Relaxed structures: Pm-3m KTaO3(110) on P21/c LaTaO4(001)

2 cells of KTaO3(110) on 1 of LaTaO4(001), with [1-10] along [010]; the film is strained by −1.2% and −4.3% in the plane and +1.9% along its normal. The learned potential PET-MAD placed the film on the substrate, for up to three pairs of terminations. DFT then relaxed up to 6 Å on each side of the interface, with the rest of the substrate held and the rest of the film rigid, and the same atoms of each slab alone.

The interface (14 K, 10 La, 82 O and 24 Ta atoms), relaxed in r2SCAN+rVV10:
130
Lattice="5.5612 0 0 0 7.6174 0 0 0 53.76" pbc="T T F"
O 4.674 6.213 7.056
La 1.226 5.047 7.434
O 2.657 2.759 7.616
O 0.158 3.07 7.916
O 2.252 7.516 7.993
Ta 1.396 1.602 8.35
Ta 4.119 6.748 8.732
O 5.136 0.768 8.857
O 2.813 5.225 9.122
O 5.516 5.518 9.377
La 4.088 3.267 9.607
O 1.989 1.871 10.088
O 3.739 7.113 10.872
La 1.544 5.932 11.174
O 0.052 3.439 11.461
O 2.677 3.899 11.726
Ta 1.48 2.319 12.041
O 0.508 0.638 12.056
O 3.252 1.579 12.664
Ta 4.26 7.521 12.734
O 5.469 5.933 12.978
O 2.836 6.33 13.217
La 4.29 3.959 13.529
O 0.921 2.684 13.866
O 4.64 0.298 14.66
La 1.271 6.64 14.997
O 2.725 4.269 15.309
O 0.092 4.666 15.548
Ta 1.301 3.078 15.792
O 2.31 1.403 15.862
O 5.09 2.352 16.486
Ta 4.082 0.676 16.556
O 2.873 6.706 16.8
O 5.506 7.103 17.039
La 4.052 4.732 17.351
O 1.86 3.456 17.689
O 3.702 1.071 18.482
La 1.509 7.413 18.82
O 0.056 5.042 19.131
O 2.689 5.439 19.371
Ta 1.479 3.851 19.614
O 0.471 2.175 19.684
O 3.282 3.135 20.296
Ta 4.248 1.443 20.36
O 5.449 7.495 20.616
O 2.798 0.32 20.86
La 4.322 5.452 21.132
O 0.942 4.188 21.505
O 4.609 1.825 22.369
La 1.271 0.599 22.684
O 2.716 5.861 22.833
O 0.059 6.194 23.095
Ta 1.335 4.68 23.496
O 2.372 3.05 23.64
Ta 4.113 2.143 24.23
O 5.147 3.844 24.267
O 2.85 0.665 24.479
O 5.47 0.923 24.738
La 4.038 6.313 24.776
O 1.837 5.347 25.228
O 3.878 2.389 26.415
K 0.878 3.512 26.66
K 1.048 7.562 26.79
O 4.845 5.587 26.936
O 3.459 0.102 27.898
Ta 3.628 2.038 28.222
O 3.124 3.965 28.383
Ta 3.717 5.789 28.36
O 5.108 2.068 29.338
O 2.054 6.091 29.532
O 2.197 1.849 29.556
O 4.875 5.865 29.763
Ta 0.891 2.045 30.974
O 0.843 3.957 30.952
Ta 0.904 5.883 31.008
O 0.673 0.167 31.144
K 3.628 0.161 31.066
K 3.633 3.933 31.065
O 2.217 2.058 32.405
O 4.971 2.107 32.391
O 2.245 5.867 32.418
O 5.015 5.823 32.488
K 0.867 0.154 33.865
O 3.647 0.154 33.865
Ta 3.647 2.058 33.865
K 0.867 3.962 33.865
O 3.647 3.962 33.865
Ta 3.647 5.867 33.865
O 2.257 2.058 35.3
O 5.037 2.058 35.3
O 2.257 5.867 35.3
O 5.037 5.867 35.3
O 0.867 0.154 36.735
K 3.647 0.154 36.735
Ta 0.867 2.058 36.735
O 0.867 3.962 36.735
K 3.647 3.962 36.735
Ta 0.867 5.867 36.735
O 2.257 2.058 38.169
O 5.037 2.058 38.169
O 2.257 5.867 38.169
O 5.037 5.867 38.169
K 0.867 0.154 39.604
O 3.647 0.154 39.604
Ta 3.647 2.058 39.604
K 0.867 3.962 39.604
O 3.647 3.962 39.604
Ta 3.647 5.867 39.604
O 2.257 2.058 41.039
O 5.037 2.058 41.039
O 2.257 5.867 41.039
O 5.037 5.867 41.039
O 0.782 0.154 42.418
K 3.656 0.153 42.442
O 0.782 3.963 42.418
K 3.656 3.962 42.442
Ta 0.938 2.059 42.474
Ta 0.938 5.867 42.474
O 4.979 2.058 43.87
O 4.979 5.867 43.87
O 2.106 2.058 43.978
O 2.106 5.866 43.978
Ta 3.772 2.06 45.248
Ta 3.772 5.869 45.248
O 3.329 0.155 45.425
O 3.329 3.964 45.425
K 0.842 0.153 46.115
K 0.842 3.961 46.115
O 4.821 2.057 46.715
O 4.821 5.865 46.715

The strained slab of Pm-3m KTaO3(110) alone (14 K, 42 O and 14 Ta atoms), relaxed in r2SCAN+rVV10:
70
Lattice="5.5612 0 0 0 7.6174 0 0 0 33.6" pbc="T T F"
K 0.936 3.97 6.571
O 4.901 2.097 7.051
O 4.901 5.843 7.05
K 0.815 0.161 8.199
O 3.176 3.97 8.185
O 3.388 0.161 8.287
Ta 3.789 2.107 8.475
Ta 3.789 5.833 8.475
O 2.161 2.036 9.818
O 2.162 5.903 9.818
O 4.976 2.119 9.872
O 4.976 5.82 9.872
O 0.735 0.161 11.253
K 3.661 0.161 11.293
Ta 0.949 2.07 11.28
O 0.806 3.97 11.346
K 3.661 3.97 11.325
Ta 0.949 5.869 11.28
O 2.266 2.045 12.699
O 5.028 2.062 12.723
O 2.266 5.894 12.699
O 5.028 5.877 12.723
K 0.91 0.161 14.148
O 3.69 0.161 14.148
Ta 3.69 2.065 14.148
K 0.91 3.97 14.148
O 3.69 3.97 14.148
Ta 3.69 5.874 14.148
O 2.3 2.065 15.583
O 5.08 2.065 15.583
O 2.3 5.874 15.583
O 5.08 5.874 15.583
O 0.91 0.161 17.018
K 3.69 0.161 17.018
Ta 0.91 2.065 17.018
O 0.91 3.97 17.018
K 3.69 3.97 17.018
Ta 0.91 5.874 17.018
O 2.3 2.065 18.453
O 5.08 2.065 18.453
O 2.3 5.874 18.453
O 5.08 5.874 18.453
K 0.91 0.161 19.887
O 3.69 0.161 19.887
Ta 3.69 2.065 19.887
K 0.91 3.97 19.887
O 3.69 3.97 19.887
Ta 3.69 5.874 19.887
O 2.3 2.065 21.322
O 5.08 2.065 21.322
O 2.3 5.874 21.322
O 5.08 5.874 21.322
O 0.825 0.161 22.702
K 3.699 0.161 22.725
O 0.825 3.97 22.702
K 3.699 3.969 22.725
Ta 0.981 2.066 22.757
Ta 0.981 5.875 22.757
O 5.021 2.065 24.154
O 5.021 5.874 24.154
O 2.149 2.065 24.261
O 2.149 5.873 24.261
Ta 3.815 2.067 25.531
Ta 3.815 5.876 25.531
O 3.372 0.162 25.708
O 3.372 3.971 25.708
K 0.885 0.16 26.398
K 0.885 3.968 26.398
O 4.864 2.064 26.999
O 4.864 5.873 26.999
